Relaxed point defects in In4GeS4 (Pa-3)

Each is one defect in a periodic cell, named by the atoms that it adds and removes. Nearby atoms may have rearranged, and its site needn't be the most stable one. Unless it was free, the lattice is the bulk crystal's, which may come from another functional.

O in place of one Ge atom (Ge7In32OS32, charge +2), loosely relaxed in r2SCAN:
72
Lattice="12.3044 0 0 0 12.3044 0 0 0 12.3044" pbc="T T T"
In 6.935 8.883 0.356
In 11.696 2.489 0.452
In 9.465 11.792 0.608
In 9.106 5.617 0.655
O 0.854 0.857 0.857
S 11.548 4.966 0.932
S 9.32 8.166 0.88
S 7.059 11.33 0.863
S 9.314 2.001 0.987
Ge 4.924 7.434 1.214
S 0.992 9.313 1.999
S 5.432 3.104 2.065
In 0.451 11.694 2.482
In 6.007 5.543 2.694
In 3.446 8.996 2.704
S 10.281 11.4 2.965
S 4.052 11.467 2.963
S 8.448 5.196 3.108
S 2.058 5.45 3.108
In 9.568 8.927 3.317
In 6.575 11.606 3.304
In 8.995 2.701 3.443
In 11.814 5.382 3.388
In 3.463 3.478 3.474
S 11.464 2.97 4.049
S 7.103 9.23 4.001
Ge 7.433 1.213 4.922
Ge 11.033 7.426 4.881
S 5.024 5.023 5.022
S 0.93 11.553 4.96
S 3.112 8.451 5.202
S 3.098 2.065 5.439
In 3.387 11.819 5.375
In 2.695 6.011 5.549
In 0.655 9.109 5.614
In 5.54 2.693 6.007
In 6.833 9.47 6.538
In 11.601 3.307 6.574
In 9.466 6.539 6.837
In 8.877 0.357 6.94
S 6.998 7.001 7
S 9.219 10.146 7.04
S 11.327 0.867 7.056
S 9.224 4.005 7.112
Ge 1.213 4.918 7.434
Ge 4.877 11.044 7.421
S 0.881 9.317 8.167
S 5.203 3.109 8.451
In 0.356 6.932 8.88
In 3.32 9.572 8.922
In 2.707 3.446 8.994
In 5.614 0.657 9.112
S 10.145 7.031 9.223
S 4.004 7.108 9.227
S 8.165 0.878 9.326
S 2.006 0.993 9.313
In 11.795 0.616 9.461
In 6.54 6.835 9.469
In 9.478 9.468 9.474
In 8.924 3.317 9.576
S 7.042 9.22 10.146
S 11.4 2.971 10.284
Ge 7.419 4.88 11.04
Ge 10.973 10.965 10.962
S 0.872 7.056 11.326
S 2.974 10.285 11.4
S 2.97 4.05 11.464
S 4.957 0.932 11.555
In 3.31 6.574 11.605
In 2.481 0.452 11.696
In 5.38 3.385 11.821
In 0.62 9.462 11.79

O in place of one Ge atom (Ge7In32OS32, charge +4), loosely relaxed in r2SCAN:
72
Lattice="12.3044 0 0 0 12.3044 0 0 0 12.3044" pbc="T T T"
In 11.615 3.323 0.203
S 1.945 2.899 0.359
In 6.94 9.112 0.468
In 8.886 5.892 0.695
In 9.596 11.955 0.694
S 9.52 2.191 0.923
S 9.283 8.381 0.987
S 7.153 11.547 0.987
S 11.378 5.583 1.076
Ge 5.02 7.47 1.276
O 1.807 0.44 1.544
S 5.339 2.943 2.057
S 0.974 9.107 2.101
In 3.317 1.535 2.614
In 3.423 8.92 2.743
In 5.696 5.399 2.772
In 0.611 11.458 2.752
S 10.41 11.531 3.046
S 8.269 5.181 3.076
S 4.196 11.407 3.189
In 9.005 2.698 3.371
In 9.587 9.103 3.429
In 6.748 11.656 3.439
In 11.116 5.558 3.549
S 11.461 3.144 4.007
S 7.13 9.273 4.078
Ge 7.46 1.326 4.967
S 3.012 2.067 5.027
Ge 10.951 7.623 5.084
S 5.165 5.196 5.18
S 3.117 8.3 5.221
S 0.979 11.44 5.201
In 3.386 11.89 5.622
In 5.39 2.763 5.72
In 0.747 9.011 5.771
In 2.967 5.927 5.972
In 11.51 3.391 6.531
In 6.891 9.564 6.599
In 8.915 0.476 6.972
S 9.156 4.149 7.037
In 9.429 6.677 6.992
S 11.359 0.975 7.092
S 6.991 7.129 7.106
S 9.246 10.271 7.142
Ge 1.121 4.896 7.506
Ge 4.941 11.052 7.525
S 5.083 3.082 8.241
S 0.899 9.309 8.281
In 2.631 3.241 8.854
In 5.699 0.743 9.025
In 0.343 6.942 8.962
In 3.333 9.6 8.97
S 3.992 7.092 9.223
S 8.209 1.036 9.34
S 1.998 0.871 9.373
S 10.145 7.128 9.368
In 11.769 0.767 9.531
In 8.864 3.494 9.48
In 6.523 6.986 9.539
In 9.47 9.587 9.579
S 11.374 3.253 10.058
S 7.017 9.352 10.257
Ge 7.388 5.007 11.023
Ge 11.02 11.079 11.035
S 2.99 4.137 11.377
S 0.915 7.096 11.377
S 5.083 0.949 11.455
S 3.047 10.212 11.467
In 3.355 6.917 11.642
In 2.651 0.4 11.764
In 5.531 3.345 11.871
In 0.634 9.518 11.882

O in place of one Ge atom (Ge7In32OS32), relaxed in r2SCAN:
72
Lattice="12.3044 0 0 0 12.3044 0 0 0 12.3044" pbc="T T T"
In 6.927 8.884 0.441
In 11.797 2.602 0.565
In 8.981 5.65 0.737
In 9.521 11.835 0.691
S 11.42 5.098 0.944
S 9.308 8.186 0.94
S 7.099 11.337 0.919
S 9.335 2.041 0.971
Ge 4.916 7.375 1.231
O 1.3 1.29 1.293
S 5.099 2.976 2.049
S 0.974 9.33 2.042
In 2.613 2.615 2.607
In 0.569 11.792 2.596
In 5.671 5.352 2.746
In 3.408 8.919 2.705
S 2.053 5.104 2.973
S 4.105 11.346 3.039
S 10.326 11.4 3.036
S 8.198 5.131 3.083
In 8.924 2.7 3.407
In 11.855 5.411 3.373
In 9.619 8.952 3.367
In 6.619 11.562 3.36
S 11.347 3.043 4.108
S 7.155 9.196 4.051
Ge 7.378 1.231 4.919
Ge 11.061 7.405 4.901
S 2.975 2.051 5.094
S 3.083 8.191 5.135
S 0.949 11.418 5.09
S 5.192 5.184 5.188
In 2.749 5.664 5.352
In 3.374 11.856 5.411
In 0.736 8.979 5.645
In 5.352 2.744 5.673
In 11.556 3.363 6.622
In 6.877 9.52 6.568
In 8.88 0.442 6.936
In 9.512 6.567 6.872
S 11.335 0.921 7.096
S 7.076 7.084 7.079
S 9.243 10.226 7.092
S 9.19 4.053 7.165
Ge 1.23 4.915 7.375
Ge 4.904 11.068 7.404
S 5.129 3.08 8.202
S 0.942 9.315 8.182
In 2.699 3.41 8.927
In 0.442 6.934 8.877
In 3.371 9.617 8.946
In 5.647 0.736 8.986
S 10.226 7.087 9.239
S 4.048 7.152 9.197
S 8.182 0.942 9.317
S 2.041 0.976 9.335
In 11.833 0.693 9.519
In 6.566 6.878 9.516
In 9.526 9.522 9.526
In 8.948 3.371 9.63
S 7.089 9.247 10.225
S 11.399 3.04 10.324
Ge 11.024 11.025 11.021
Ge 7.4 4.909 11.066
S 0.915 7.104 11.33
S 5.096 0.955 11.424
S 3.03 4.107 11.356
S 3.047 10.319 11.399
In 3.353 6.622 11.563
In 2.603 0.559 11.794
In 0.697 9.526 11.833
In 5.405 3.382 11.853

O in place of one Ge atom (Ge7In32OS32, charge -2), loosely relaxed in r2SCAN:
72
Lattice="12.3044 0 0 0 12.3044 0 0 0 12.3044" pbc="T T T"
In 6.903 8.908 0.426
In 12.015 2.479 0.564
In 8.961 5.668 0.728
In 9.571 11.991 0.667
S 9.155 2.135 0.909
S 11.338 5.158 0.93
S 9.274 8.231 0.929
S 7.145 11.341 0.919
Ge 4.894 7.361 1.188
S 1.016 9.485 1.988
S 4.999 2.943 2.055
O 1.177 1.309 2.302
In 5.606 5.327 2.717
In 3.411 8.946 2.664
In 2.621 2.605 2.947
In 0.558 11.776 2.935
S 2.011 5.074 3.036
S 10.329 11.451 3.048
S 8.12 5.168 3.067
S 4.095 11.378 3.052
In 8.892 2.735 3.314
In 11.785 5.416 3.31
In 9.626 8.991 3.335
In 6.615 11.611 3.335
S 7.166 9.239 4.034
S 11.262 3.114 4.142
Ge 7.4 1.27 4.885
Ge 11.064 7.418 4.858
S 3.111 8.189 5.101
S 5.168 5.193 5.179
S 3.045 2.029 5.347
S 1.008 11.342 5.329
In 2.728 5.676 5.397
In 3.448 11.82 5.471
In 5.433 2.778 5.741
In 0.76 8.889 5.695
In 6.94 9.554 6.552
In 11.455 3.418 6.686
In 9.52 6.609 6.836
In 8.91 0.462 6.876
S 11.328 0.956 7.018
S 9.057 4.119 7.051
S 7.092 7.123 7.055
S 9.298 10.243 7.088
Ge 1.214 4.887 7.398
Ge 4.97 11.033 7.423
S 5.195 3.117 8.239
S 1.001 9.216 8.198
In 2.704 3.327 8.892
In 0.429 6.863 8.943
In 3.468 9.453 8.856
In 5.686 0.737 8.969
S 2.1 0.914 9.072
S 4.093 6.978 9.072
S 8.222 0.956 9.236
S 10.214 7.117 9.218
In 11.913 0.875 9.479
In 8.913 3.414 9.543
In 6.604 6.841 9.503
In 9.579 9.578 9.55
S 11.338 3.25 9.994
S 7.122 9.231 10.203
Ge 11.109 11.153 10.986
Ge 7.374 4.88 11.079
S 5.196 0.917 11.347
S 3.015 4.102 11.311
S 3.294 10.017 11.26
S 0.904 7.139 11.373
In 3.351 6.65 11.474
In 0.864 9.662 11.727
In 2.572 0.424 11.811
In 5.366 3.314 11.816

O in place of one Ge atom (Ge7In32OS32, charge -1, atomic moments summing to 0.6 μB), loosely relaxed in r2SCAN:
72
Lattice="12.3044 0 0 0 12.3044 0 0 0 12.3044" pbc="T T T"
In 6.895 8.888 0.415
In 11.729 2.657 0.687
In 8.917 5.666 0.748
In 9.563 11.837 0.679
S 9.274 8.197 0.939
S 7.127 11.326 0.905
S 9.257 2.046 0.975
S 11.349 5.161 0.975
Ge 4.884 7.366 1.193
O 0.861 1.561 1.939
S 4.997 2.967 2.033
S 0.989 9.434 2.008
In 2.508 2.675 2.743
In 5.604 5.338 2.712
In 3.391 8.937 2.674
In 0.481 11.864 2.734
S 1.997 5.172 3.021
S 4.089 11.369 3.02
S 8.13 5.14 3.086
S 10.246 11.395 3.069
In 6.607 11.56 3.338
In 8.851 2.718 3.398
In 11.799 5.449 3.393
In 9.581 8.945 3.365
S 7.123 9.186 4.03
S 11.246 3.113 4.149
Ge 7.364 1.215 4.913
Ge 11.038 7.432 4.911
S 3.095 8.212 5.122
S 2.983 2.057 5.181
S 5.171 5.192 5.167
S 0.96 11.393 5.181
In 2.739 5.695 5.389
In 3.388 11.854 5.415
In 5.369 2.756 5.67
In 0.741 8.953 5.659
In 6.907 9.526 6.548
In 11.54 3.399 6.644
In 8.913 0.458 6.909
In 9.525 6.578 6.886
S 11.343 0.959 7.085
S 7.095 7.083 7.053
S 9.27 10.234 7.086
S 9.18 4.075 7.206
Ge 1.25 4.895 7.405
Ge 4.938 11.048 7.368
S 5.199 3.096 8.183
S 0.983 9.255 8.176
In 5.701 0.728 8.929
In 2.736 3.318 8.874
In 0.449 6.898 8.908
In 3.451 9.502 8.859
S 2.135 0.889 9.036
S 4.096 7.019 9.1
S 10.232 7.103 9.249
S 8.241 0.923 9.281
In 11.974 0.716 9.5
In 6.607 6.822 9.493
In 9.553 9.55 9.539
In 8.993 3.336 9.668
S 7.11 9.209 10.2
S 11.441 3.023 10.376
Ge 11.117 11.044 11.005
Ge 7.388 4.857 11.075
S 5.214 0.903 11.32
S 3.029 4.059 11.307
S 3.23 10.113 11.263
S 0.924 7.079 11.351
In 3.369 6.592 11.486
In 2.62 0.471 11.722
In 5.385 3.297 11.821
In 0.846 9.558 11.773

O in place of one Ge atom (Ge7In32OS32, charge +1, atomic moments summing to 0.6 μB), loosely relaxed in r2SCAN:
72
Lattice="12.3044 0 0 0 12.3044 0 0 0 12.3044" pbc="T T T"
In 6.942 8.884 0.437
In 11.788 2.657 0.56
In 8.991 5.662 0.735
In 9.534 11.819 0.68
S 9.326 8.195 0.944
S 7.114 11.34 0.912
S 9.384 2.032 0.982
S 11.446 5.123 0.955
Ge 4.932 7.375 1.233
O 1.327 1.312 1.305
S 5.102 2.969 2.042
S 0.993 9.376 2.027
In 2.649 2.651 2.638
In 0.573 11.782 2.647
In 3.427 8.933 2.695
In 5.682 5.357 2.755
S 2.049 5.103 2.963
S 4.086 11.381 3.012
S 10.348 11.432 3.033
S 8.209 5.122 3.075
In 6.614 11.587 3.345
In 8.937 2.697 3.417
In 11.848 5.418 3.398
In 9.623 8.965 3.372
S 7.157 9.223 4.04
S 11.382 3.022 4.081
Ge 7.38 1.236 4.923
Ge 11.059 7.421 4.918
S 2.971 2.049 5.089
S 3.085 8.202 5.12
S 0.965 11.443 5.114
S 5.199 5.191 5.191
In 2.761 5.675 5.352
In 3.405 11.85 5.411
In 5.36 2.756 5.676
In 0.744 8.986 5.655
In 11.585 3.354 6.609
In 6.889 9.519 6.56
In 8.884 0.442 6.939
In 9.513 6.564 6.884
S 11.343 0.92 7.103
S 7.078 7.083 7.077
S 9.253 10.226 7.086
S 9.219 4.047 7.158
Ge 1.24 4.925 7.372
Ge 4.92 11.063 7.416
S 5.124 3.078 8.205
S 0.951 9.325 8.19
In 2.699 3.423 8.935
In 0.444 6.942 8.876
In 5.661 0.74 8.988
In 3.378 9.621 8.96
S 10.228 7.084 9.247
S 4.045 7.156 9.218
S 8.194 0.948 9.324
S 2.033 0.99 9.38
In 11.819 0.684 9.524
In 6.564 6.888 9.512
In 9.519 9.514 9.515
In 8.964 3.376 9.623
S 7.089 9.253 10.222
S 11.434 3.039 10.338
Ge 11.018 11.012 11.007
Ge 7.418 4.923 11.057
S 0.921 7.108 11.333
S 5.121 0.962 11.445
S 3.018 4.084 11.383
S 3.045 10.343 11.432
In 3.353 6.611 11.583
In 2.656 0.566 11.783
In 5.418 3.403 11.843
In 0.691 9.528 11.813

O in place of one Ge atom (Ge7In32OS32, charge +3, atomic moments summing to 0.7 μB), loosely relaxed in r2SCAN:
72
Lattice="12.3044 0 0 0 12.3044 0 0 0 12.3044" pbc="T T T"
In 11.598 3.208 0.339
S 1.8 2.891 0.545
In 6.934 9.085 0.463
In 8.906 5.884 0.689
In 9.599 11.922 0.714
S 9.435 2.158 0.953
S 9.279 8.374 1.011
S 7.154 11.52 0.977
S 11.369 5.544 1.079
Ge 4.991 7.46 1.208
O 1.803 0.226 1.571
S 5.294 2.924 2.092
S 0.975 9.009 2.094
In 3.103 1.641 2.551
In 5.674 5.398 2.722
In 3.444 8.939 2.702
In 0.574 11.347 2.755
S 8.249 5.182 3.068
S 10.383 11.488 3.072
S 4.179 11.415 3.162
In 8.957 2.708 3.4
In 6.704 11.638 3.424
In 11.119 5.554 3.543
In 9.552 9.077 3.46
S 11.422 3.139 4.032
S 7.106 9.26 4.093
Ge 7.43 1.296 4.968
S 2.962 2.068 5.007
S 5.177 5.201 5.149
Ge 10.956 7.611 5.093
S 3.125 8.314 5.193
S 0.961 11.421 5.194
In 3.38 11.89 5.559
In 5.355 2.754 5.66
In 0.758 9.002 5.776
In 2.984 5.948 5.953
In 11.54 3.395 6.556
In 6.879 9.578 6.62
In 8.9 0.494 6.988
In 9.446 6.677 7.009
S 11.349 0.978 7.109
S 9.185 4.151 7.063
S 7.01 7.133 7.099
S 9.243 10.284 7.135
Ge 1.151 4.92 7.503
Ge 4.932 11.105 7.495
S 5.112 3.105 8.171
S 0.912 9.328 8.278
In 2.697 3.347 8.9
In 5.682 0.782 9.019
In 0.366 6.958 8.964
In 3.342 9.685 8.984
S 4.027 7.208 9.133
S 2.01 0.959 9.366
S 8.2 1.044 9.355
S 10.17 7.149 9.374
In 8.908 3.493 9.507
In 6.539 6.981 9.534
In 11.794 0.798 9.551
In 9.503 9.614 9.576
S 11.369 3.241 10.151
S 7.058 9.348 10.252
Ge 7.415 4.996 11.028
Ge 11.06 11.085 11.052
S 3.284 4.232 11.255
S 5.068 0.944 11.448
S 0.963 7.083 11.367
In 3.415 6.78 11.529
S 3.032 10.299 11.458
In 2.584 0.486 11.779
In 5.604 3.312 11.911
In 0.678 9.504 11.884
